Relaxed crystal structures

Li2TeCl6 (P-31m), relaxed in vdW-DF-cx:
{"group": "P-31m", "cell": {"a": 6.407, "c": 6.012}, "sites": [["Li", "2c", "1/3", "2/3", 0], ["Te", "1a", 0, 0, 0], ["Cl", "6k", 0.3327, 0, 0.2371]]}

Rb2TeCl6 (Fm-3m), relaxed in vdW-DF-cx:
{"group": "Fm-3m", "cell": {"a": 10.24}, "sites": [["Rb", "8c", 0.25, 0.25, 0.25], ["Te", "4a", 0, 0, 0], ["Cl", "24e", 0.2493, 0, 0]]}

Tl2ZrCl6 (Fm-3m), relaxed in vdW-DF-cx:
{"group": "Fm-3m", "cell": {"a": 9.925}, "sites": [["Tl", "8c", 0.25, 0.25, 0.25], ["Zr", "4a", 0, 0, 0], ["Cl", "24e", 0.248, 0, 0]]}

Mg2SnCl6 (P-31m), relaxed in vdW-DF-cx:
{"group": "P-31m", "cell": {"a": 6.629, "c": 6.047}, "sites": [["Mg", "2c", "1/3", "2/3", 0], ["Sn", "1a", 0, 0, 0], ["Cl", "6k", 0.3679, 0, 0.2347]]}

Pb2SnCl6 (P-62m), relaxed in vdW-DF-cx:
{"group": "P-62m", "cell": {"a": 7.686, "c": 4.287}, "sites": [["Pb", "2c", "1/3", "2/3", 0], ["Sn", "1b", 0, 0, 0.5], ["Cl", "3f", 0.2543, 0, 0], ["Cl", "3g", 0.5916, 0, 0.5]]}

CaPb2Cl6 (P-62m), relaxed in vdW-DF-cx:
{"group": "P-62m", "cell": {"a": 7.657, "c": 4.181}, "sites": [["Pb", "2c", "1/3", "2/3", 0], ["Ca", "1b", 0, 0, 0.5], ["Cl", "3f", 0.2484, 0, 0], ["Cl", "3g", 0.5947, 0, 0.5]]}

BaPb2Cl6 (P-62m), relaxed in vdW-DF-cx:
{"group": "P-62m", "cell": {"a": 7.73, "c": 4.554}, "sites": [["Pb", "2c", "1/3", "2/3", 0], ["Ba", "1b", 0, 0, 0.5], ["Cl", "3f", 0.2638, 0, 0], ["Cl", "3g", 0.5869, 0, 0.5]]}

SrPb2Cl6 (P-62m), relaxed in vdW-DF-cx:
{"group": "P-62m", "cell": {"a": 7.68, "c": 4.36}, "sites": [["Pb", "2c", "1/3", "2/3", 0], ["Sr", "1b", 0, 0, 0.5], ["Cl", "3f", 0.256, 0, 0], ["Cl", "3g", 0.5928, 0, 0.5]]}

BaPb2Cl6 (P31m), relaxed in vdW-DF-cx:
{"group": "P31m", "cell": {"a": 7.648, "c": 4.845}, "sites": [["Ba", "1a", 0, 0, 0], ["Pb", "2b", "1/3", "2/3", 0.3696], ["Cl", "3c", 0.2625, 0, 0.4995], ["Cl", "3c", 0.586, 0, -0.0008]]}

BaPb2Cl6 (P321), relaxed in vdW-DF-cx:
{"group": "P321", "cell": {"a": 7.668, "c": 4.778}, "sites": [["Ba", "1b", 0, 0, 0.5], ["Pb", "2d", "1/3", "2/3", 0.12], ["Cl", "3e", 0.2637, 0, 0], ["Cl", "3f", 0.5887, 0, 0.5]]}

RaPb2Cl6 (P321), relaxed in vdW-DF-cx:
{"group": "P321", "cell": {"a": 7.653, "c": 5.007}, "sites": [["Ra", "1b", 0, 0, 0.5], ["Pb", "2d", "1/3", "2/3", 0.1429], ["Cl", "3e", 0.2676, 0, 0], ["Cl", "3f", 0.5821, 0, 0.5]]}

SrPb2Cl6 (P31m), relaxed in vdW-DF-cx:
{"group": "P31m", "cell": {"a": 7.66, "c": 4.452}, "sites": [["Sr", "1a", 0, 0, 0], ["Pb", "2b", "1/3", "2/3", 0.4186], ["Cl", "3c", 0.2558, 0, 0.4991], ["Cl", "3c", 0.5937, 0, -0.0034]]}
